Relaxed crystal structures

Ca4Tl3Sn (P4/mmm), relaxed in r2SCAN:
{"group": "P4/mmm", "cell": {"a": 3.858, "c": 15.401}, "sites": [["Ca", "2g", 0, 0, 0.1249], ["Ca", "2g", 0, 0, 0.377], ["Tl", "1c", 0.5, 0.5, 0], ["Tl", "2h", 0.5, 0.5, 0.2489], ["Sn", "1d", 0.5, 0.5, 0.5]]}

Ca4SbTe3 (Pm-3m), relaxed in r2SCAN:
{"group": "Pm-3m", "cell": {"a": 6.382}, "sites": [["Sb", "1a", 0, 0, 0], ["Te", "3c", 0, 0.5, 0.5], ["Ca", "1b", 0.5, 0.5, 0.5], ["Ca", "3d", 0.5, 0, 0]]}

Ca4Pd3Pt (P4/mmm), relaxed in r2SCAN:
{"group": "P4/mmm", "cell": {"a": 3.496, "c": 13.954}, "sites": [["Ca", "2g", 0, 0, 0.1258], ["Ca", "2g", 0, 0, 0.3787], ["Pd", "1c", 0.5, 0.5, 0], ["Pd", "2h", 0.5, 0.5, 0.251], ["Pt", "1d", 0.5, 0.5, 0.5]]}

Ca4SnSb3 (P3m1), relaxed in r2SCAN:
{"group": "P3m1", "cell": {"a": 4.911, "c": 12.485}, "sites": [["Ca", "1a", 0, 0, 0], ["Ca", "1a", 0, 0, 0.493], ["Ca", "1b", "1/3", "2/3", 0.2459], ["Ca", "1c", "2/3", "1/3", 0.7411], ["Sb", "1c", "2/3", "1/3", 0.1259], ["Sb", "1c", "2/3", "1/3", 0.3623], ["Sb", "1b", "1/3", "2/3", 0.6287], ["Sn", "1b", "1/3", "2/3", 0.8637]]}

CaSb (P63/mmc), relaxed in r2SCAN:
{"group": "P6_3/mmc", "cell": {"a": 4.917, "c": 12.349}, "sites": [["Ca", "2a", 0, 0, 0], ["Ca", "2c", "1/3", "2/3", 0.25], ["Sb", "4f", "1/3", "2/3", 0.6312]]}

Ca4BiSb3 (P3m1), relaxed in r2SCAN:
{"group": "P3m1", "cell": {"a": 4.937, "c": 12.422}, "sites": [["Ca", "1a", 0, 0, 0], ["Ca", "1a", 0, 0, 0.4956], ["Ca", "1b", "1/3", "2/3", 0.2477], ["Ca", "1c", "2/3", "1/3", 0.742], ["Sb", "1c", "2/3", "1/3", 0.1281], ["Sb", "1c", "2/3", "1/3", 0.3645], ["Sb", "1b", "1/3", "2/3", 0.6247], ["Bi", "1b", "1/3", "2/3", 0.8681]]}

Ca4Bi3Sb (P3m1), relaxed in PBEsol:
{"group": "P3m1", "cell": {"a": 4.943, "c": 12.288}, "sites": [["Ca", "1a", 0, 0, 0], ["Ca", "1a", 0, 0, 0.5049], ["Ca", "1b", "1/3", "2/3", 0.2524], ["Ca", "1c", "2/3", "1/3", 0.746], ["Bi", "1c", "2/3", "1/3", 0.1248], ["Bi", "1c", "2/3", "1/3", 0.3774], ["Sb", "1b", "1/3", "2/3", 0.6276], ["Bi", "1b", "1/3", "2/3", 0.874]]}

CaBi (C2/m), relaxed in r2SCAN:
{"group": "C2/m", "cell": {"a": 12.256, "b": 4.51, "c": 4.839, "beta": 105.84}, "sites": [["Ca", "4i", 0.123, 0, 0.2893], ["Bi", "4i", 0.389, 0, 0.2387]]}

Ca4Sn3Ge (Pmm2), relaxed in PBEsol:
{"group": "Pmm2", "cell": {"a": 4.681, "b": 4.239, "c": 11.306}, "sites": [["Ca", "1a", 0, 0, 0.132], ["Ca", "1b", 0, 0.5, 0.8696], ["Ca", "1c", 0.5, 0, 0.6363], ["Ca", "1d", 0.5, 0.5, 0.3547], ["Sn", "1a", 0, 0, 0.4121], ["Sn", "1b", 0, 0.5, 0.5855], ["Sn", "1c", 0.5, 0, 0.9235], ["Ge", "1d", 0.5, 0.5, 0.0818]]}

Ca4Sn3Ge (Pmm2), relaxed in r2SCAN:
{"group": "Pmm2", "cell": {"a": 4.759, "b": 4.287, "c": 11.341}, "sites": [["Ca", "1a", 0, 0, 0.132], ["Ca", "1b", 0, 0.5, 0.8723], ["Ca", "1c", 0.5, 0, 0.636], ["Ca", "1d", 0.5, 0.5, 0.3566], ["Sn", "1a", 0, 0, 0.4136], ["Sn", "1b", 0, 0.5, 0.5859], ["Sn", "1c", 0.5, 0, 0.9251], ["Ge", "1d", 0.5, 0.5, 0.0821]]}

Ca4Ge3Si (Pmm2), relaxed in r2SCAN:
{"group": "Pmm2", "cell": {"a": 4.554, "b": 3.979, "c": 10.759}, "sites": [["Ca", "1a", 0, 0, 0.137], ["Ca", "1b", 0, 0.5, 0.8645], ["Ca", "1c", 0.5, 0, 0.6371], ["Ca", "1d", 0.5, 0.5, 0.3619], ["Ge", "1a", 0, 0, 0.4249], ["Ge", "1b", 0, 0.5, 0.5764], ["Ge", "1c", 0.5, 0, 0.9277], ["Si", "1d", 0.5, 0.5, 0.0718]]}

Ca4PtPb3 (P4/mmm), relaxed in r2SCAN:
{"group": "P4/mmm", "cell": {"a": 3.524, "c": 17.518}, "sites": [["Ca", "2g", 0, 0, 0.1337], ["Ca", "2g", 0, 0, 0.4026], ["Pb", "1c", 0.5, 0.5, 0], ["Pb", "2h", 0.5, 0.5, 0.2659], ["Pt", "1d", 0.5, 0.5, 0.5]]}

Ca4PtSn3 (P4/mmm), relaxed in PBEsol:
{"group": "P4/mmm", "cell": {"a": 3.415, "c": 17.257}, "sites": [["Ca", "2g", 0, 0, 0.132], ["Ca", "2g", 0, 0, 0.4001], ["Sn", "1c", 0.5, 0.5, 0], ["Sn", "2h", 0.5, 0.5, 0.264], ["Pt", "1d", 0.5, 0.5, 0.5]]}

Ca4Au3Pb (P4/mmm), relaxed in PBEsol:
{"group": "P4/mmm", "cell": {"a": 3.603, "c": 14.912}, "sites": [["Ca", "2g", 0, 0, 0.1185], ["Ca", "2g", 0, 0, 0.355], ["Au", "1c", 0.5, 0.5, 0], ["Au", "2h", 0.5, 0.5, 0.2375], ["Pb", "1d", 0.5, 0.5, 0.5]]}

Ca4Pb3Sn (P4/mmm), relaxed in PBEsol:
{"group": "P4/mmm", "cell": {"a": 4.979, "c": 9.085}, "sites": [["Ca", "4i", 0, 0.5, 0.2537], ["Pb", "1a", 0, 0, 0], ["Pb", "1b", 0, 0, 0.5], ["Pb", "1c", 0.5, 0.5, 0], ["Sn", "1d", 0.5, 0.5, 0.5]]}

Ca4Ge3Si (Pm), relaxed in r2SCAN:
{"group": "Pm", "cell": {"a": 8.434, "b": 3.97, "c": 5.819, "beta": 90.12}, "sites": [["Ca", "1a", 0.18, 0, 0.118], ["Ca", "1b", 0.3187, 0.5, 0.6206], ["Ca", "1b", 0.8221, 0.5, 0.8895], ["Ca", "1a", 0.6811, 0, 0.3895], ["Si", "1a", 0.0397, 0, 0.6219], ["Ge", "1b", 0.4596, 0.5, 0.1284], ["Ge", "1b", 0.961, 0.5, 0.3858], ["Ge", "1a", 0.5422, 0, 0.881]]}
